Trigonal SrZrF6 from first principles

This crystal was modelled from SrSnF6 (R-3; itself a constructed crystal) by replacing Sn by Zr.

Method
The geometry is from PBEsol (VASP, 520 eV cutoff) under symmetry constraints. Single-point runs followed with the hybrid HSE06 (VASP). Values from the machine-learned potential PET-MAD-S 1.6 and r2SCAN (GPAW) follow a separate relaxation.

Computing times, on virtual CPUs of a shared AMD EPYC server
Method | k-points | One run
PBEsol (VASP) | 5×5×5 | not given
r2SCAN (GPAW) | 5×5×5 | 3.7 min on 6 CPUs
r2SCANh (VASP) | 3×3×3 | not given
HSE06 (VASP) | 3×3×3 | not given
HSE06+BSE (VASP) | 4×4×4 | not given
PET-MAD-S 1.6 | n/a | under 1 s on 1 CPU
One run is the wall time to compute the 8-atom cell from scratch, at fixed geometry with those k-points, plus any analysis of its bands, orbitals and charges, which differs between methods. The time of a method with +BSE in its name includes its semilocal bands and screening, but not the run whose gap it borrows.

Structure
The crystal is trigonal (R-3). Its primitive cell in extended XYZ format, in Å:
8
Lattice="3.121 1.8019 5.1018 -3.121 1.8019 5.1018 0 -3.6038 5.1018" pbc="T T T"
F -0.071 -1.642 6.49
F 0.071 1.642 8.815
F -1.387 0.882 6.49
F 1.387 -0.882 8.815
F 1.457 0.76 6.49
F -1.457 -0.76 8.815
Sr 0 0 0
Zr 0 0 7.653

Sr has 6 F at 2.40 Å; Zr has 6 F at 2.01 Å.

Properties
Band gap (eV): PBEsol gives 7.08, HSE06 gives 9.38, r2SCAN gives 7.87
Formation energy (eV/atom): PBEsol gives −3.856, PET-MAD-S 1.6 gives −4.131, r2SCAN gives −4.115
Volume per atom (Å³): PBEsol gives 21.52, PET-MAD-S 1.6 gives 21.62, r2SCAN gives 21.67

In PBEsol the gap is direct; the valence edge is mainly F p; the conduction edge is mainly Zr d. Excitons were added by the Bethe-Salpeter equation (HSE06+BSE, in VASP), on PBEsol bands moved rigidly to the gap of HSE06. In tests, such excitons' binding energies lay up to 35% above those of published calculations. The ions are held still. In a polar crystal their screening weakens the real binding, at times severalfold if it is well under 1 eV. The equation's k-mesh and limited bands can put its refractive index 5% off, or 10% near the absorption edge. HSE06's gap is often 1 to 3 eV too narrow in a wide-gap crystal, and about 1 eV in a thin film, which puts the excitons too low by as much, and an index up to 15% too high. In HSE06+BSE, the lowest direct exciton's binding energy is 3.89 eV, the lowest bright exciton's energy is 6.14 eV and the mean refractive index at 589 nm is 1.45. The binding energy counts from the smallest direct gap, and that exciton is dark or weak.

Stability
At 0 K, PET-MAD-S 1.6 finds a vibration that is very soft or unstable.